Relaxed structures from a DFT study of anatase TiO2 with 1 Ca for Ti and 2 interstitial H in 16 formula units; lowest arrangement found, stress-free

They can include metastable forms, forms that only their symmetry keeps from distorting, and reference structures, such as a clean host or a free molecule. Many lattices were held, and may come from another functional. Learned potentials proposed many of the starting structures, and made any amorphous part.

A crystal, started in the anatase structure (1 Ca, 2 H, 32 O and 15 Ti atoms), loosely relaxed in PBEsol with the lattice free:
50
Lattice="7.5918 0.0001 0.0248 0.0001 7.5743 0.0275 0.0312 0.0344 9.79" pbc="T T T"
Ti 3.686 3.748 0.126
Ti 3.803 7.567 0.065
Ti 0.125 3.751 0.155
O 1.91 3.782 0.216
O 3.95 1.896 0.461
O 7.465 1.893 0.476
O 0.036 5.714 0.484
O 3.785 5.713 0.495
O 0.089 0.014 1.988
O 3.755 0.013 2.028
O 3.865 3.789 2.126
O 7.559 3.787 2.174
Ti 3.824 1.911 2.472
Ti 7.596 1.876 2.477
Ti 0.019 5.71 2.454
Ti 3.803 5.68 2.475
O 5.711 5.756 2.842
O 5.712 1.812 2.857
O 1.91 1.91 2.862
O 1.907 5.672 2.891
O 0.015 1.746 4.432
O 3.787 2.012 4.439
O 3.785 5.567 4.452
O 7.603 5.837 4.471
Ti 1.931 1.881 4.841
Ti 5.749 1.96 4.832
Ti 5.748 5.605 4.83
Ti 1.929 5.704 4.867
H 4.222 7.565 5.016
O 5.735 3.782 5.094
O 5.204 7.567 5.099
O 1.801 3.792 5.309
O 2.086 7.578 5.299
O 5.905 1.681 6.704
O 5.902 5.859 6.714
O 1.935 1.865 6.831
O 1.936 5.708 6.865
Ti 1.918 3.789 7.225
Ca 5.751 3.764 7.397
Ti 1.942 7.586 7.364
Ti 5.722 7.551 7.41
O 0.093 7.567 7.835
O 3.839 7.57 7.827
O 0.294 3.754 8.042
O 3.588 3.755 8.012
O 1.962 0.112 9.358
O 5.742 7.517 9.367
O 5.737 4.155 9.66
H 5.734 5.129 9.813
Ti 0.074 7.604 9.808

A crystal, started in the anatase structure (1 Ca, 2 H, 32 O and 15 Ti atoms), loosely relaxed in PBEsol with the lattice free:
50
Lattice="7.6068 -0.0015 -0.0214 -0.0015 7.622 0.0216 -0.0269 0.027 9.7245" pbc="T T T"
Ti 0.077 3.795 0.095
Ti 3.645 3.801 0.072
O 1.863 3.88 0.082
O 3.874 1.941 0.394
O 7.469 1.939 0.387
O 3.755 5.778 0.423
O 7.585 5.777 0.414
O 0.017 0.043 1.962
O 3.739 0.044 1.962
O 3.784 3.843 2.062
O 7.573 3.84 2.074
Ti 7.581 1.933 2.388
Ti 3.798 1.952 2.386
Ti 3.777 5.758 2.385
Ti 7.592 5.767 2.386
O 5.678 1.891 2.734
O 5.675 5.793 2.72
O 1.885 1.916 2.804
O 1.883 5.778 2.826
O -0.001 1.919 4.375
O 3.784 2.02 4.382
O 3.78 5.659 4.389
O -0.003 5.758 4.384
Ti 5.638 1.809 4.73
Ti 5.63 5.85 4.727
O 5.743 0.02 4.836
Ti 1.864 1.902 4.785
H 6.958 3.836 4.777
Ti 1.855 5.776 4.804
O 5.989 3.833 4.963
O 1.929 0.027 5.207
O 1.81 3.841 5.242
O 5.578 1.728 6.625
O 5.573 5.919 6.63
O 1.836 1.903 6.766
O 1.833 5.766 6.797
Ti 1.854 0.038 7.242
Ti 1.826 3.843 7.158
Ca 5.63 3.819 7.266
Ti 5.651 7.63 7.312
O 3.713 0.021 7.714
O 7.563 0.019 7.679
O 0.153 3.792 7.912
O 3.506 3.795 7.897
O 5.645 7.61 9.248
O 1.838 0.118 9.271
O 5.641 4.183 9.543
Ti 3.717 0.048 9.702
Ti 7.567 0.04 9.686
H 5.644 5.155 9.709

A crystal, started in the anatase structure (CaTi15H2O32), relaxed in PBEsol with the lattice free:
{"group": "C2", "cell": {"a": 10.708, "b": 10.71, "c": 9.789, "beta": 90.47}, "sites": [["Ca", "2b", 0, 0.5032, 0.5], ["H", "4c", 0.151, 0.1522, 0.7463], ["O", "4c", 0.0011, 0.5014, 0.7332], ["O", "4c", 0.0086, 0.0122, 0.7083], ["O", "4c", 0.0109, 0.7595, 0.2028], ["O", "4c", 0.0119, 0.2564, 0.2022], ["O", "4c", 0.1217, 0.8795, 0.5494], ["O", "4c", 0.1231, 0.8752, 0.9546], ["O", "4c", 0.1245, 0.123, 0.0422], ["O", "4c", 0.1251, 0.1265, 0.4523], ["O", "4c", 0.126, 0.6254, 0.0354], ["O", "4c", 0.1265, 0.3731, 0.9612], ["O", "4c", 0.1286, 0.6503, 0.4295], ["O", "4c", 0.149, 0.3723, 0.5666], ["O", "4c", 0.216, 0.217, 0.7408], ["O", "4c", 0.2406, 0.7425, 0.704], ["O", "4c", 0.2414, 0.9905, 0.2029], ["O", "4c", 0.245, 0.4891, 0.2025], ["Ti", "2a", 0, 0.2504, 0], ["Ti", "2a", 0, 0.7518, 0], ["Ti", "2b", 0, 0.0026, 0.5], ["Ti", "4c", 0.1188, 0.6218, 0.2382], ["Ti", "4c", 0.1229, 0.3821, 0.7583], ["Ti", "4c", 0.1234, 0.8765, 0.7507], ["Ti", "4c", 0.1253, 0.1267, 0.2459], ["Ti", "4c", 0.2491, 0.7497, 0.5047], ["Ti", "4c", 0.2492, 0.9971, 0.9988]]}

A crystal, started in the anatase structure (CaTi15H2O32), relaxed in r2SCAN+rVV10 with the lattice free:
{"group": "C2", "cell": {"a": 10.718, "b": 10.721, "c": 9.78, "beta": 90.4}, "sites": [["Ca", "2b", 0, 0.502, 0.5], ["H", "4c", 0.1541, 0.1548, 0.7501], ["O", "4c", 0.0035, 0.5033, 0.7338], ["O", "4c", 0.0091, 0.0124, 0.7089], ["O", "4c", 0.0118, 0.7605, 0.203], ["O", "4c", 0.0121, 0.2569, 0.2026], ["O", "4c", 0.1215, 0.8791, 0.5493], ["O", "4c", 0.1233, 0.8751, 0.9547], ["O", "4c", 0.1246, 0.1233, 0.0415], ["O", "4c", 0.1251, 0.126, 0.452], ["O", "4c", 0.1254, 0.6249, 0.0347], ["O", "4c", 0.1259, 0.3738, 0.9617], ["O", "4c", 0.1306, 0.6483, 0.4298], ["O", "4c", 0.1481, 0.3696, 0.5663], ["O", "4c", 0.2182, 0.2186, 0.7467], ["O", "4c", 0.2397, 0.7416, 0.7054], ["O", "4c", 0.2401, 0.9893, 0.203], ["O", "4c", 0.2441, 0.4886, 0.2029], ["Ti", "2a", 0, 0.2511, 0], ["Ti", "2a", 0, 0.7521, 0], ["Ti", "2b", 0, 0.0032, 0.5], ["Ti", "4c", 0.1182, 0.6218, 0.2378], ["Ti", "4c", 0.1233, 0.8768, 0.751], ["Ti", "4c", 0.1235, 0.3821, 0.7584], ["Ti", "4c", 0.1249, 0.1264, 0.2453], ["Ti", "4c", 0.2482, 0.7494, 0.5066], ["Ti", "4c", 0.2494, 0.9971, 0.9987]]}

A crystal, started in the anatase structure (CaTi15H2O32), relaxed in LDA with the lattice free:
{"group": "C2", "cell": {"a": 10.611, "b": 10.612, "c": 9.693, "beta": 90.43}, "sites": [["Ca", "2b", 0, 0.5036, 0.5], ["H", "4c", 0.1459, 0.1474, 0.7368], ["O", "4c", 0.0017, 0.5022, 0.7335], ["O", "4c", 0.0119, 0.0158, 0.7082], ["O", "4c", 0.0127, 0.7615, 0.2031], ["O", "4c", 0.013, 0.2581, 0.2026], ["O", "4c", 0.1214, 0.8792, 0.5487], ["O", "4c", 0.123, 0.8755, 0.9545], ["O", "4c", 0.1242, 0.123, 0.0418], ["O", "4c", 0.1251, 0.652, 0.4298], ["O", "4c", 0.1258, 0.1262, 0.4526], ["O", "4c", 0.1267, 0.626, 0.0352], ["O", "4c", 0.1275, 0.3722, 0.9605], ["O", "4c", 0.1504, 0.3756, 0.5654], ["O", "4c", 0.2121, 0.2133, 0.7319], ["O", "4c", 0.2397, 0.7418, 0.704], ["O", "4c", 0.2397, 0.9891, 0.2035], ["O", "4c", 0.2436, 0.4883, 0.2027], ["Ti", "2a", 0, 0.2507, 0], ["Ti", "2a", 0, 0.7521, 0], ["Ti", "2b", 0, 0.0028, 0.5], ["Ti", "4c", 0.12, 0.6215, 0.2388], ["Ti", "4c", 0.1223, 0.3811, 0.7574], ["Ti", "4c", 0.1233, 0.8758, 0.7503], ["Ti", "4c", 0.1262, 0.1267, 0.2462], ["Ti", "4c", 0.2489, 0.9973, 0.9991], ["Ti", "4c", 0.2489, 0.7497, 0.5027]]}
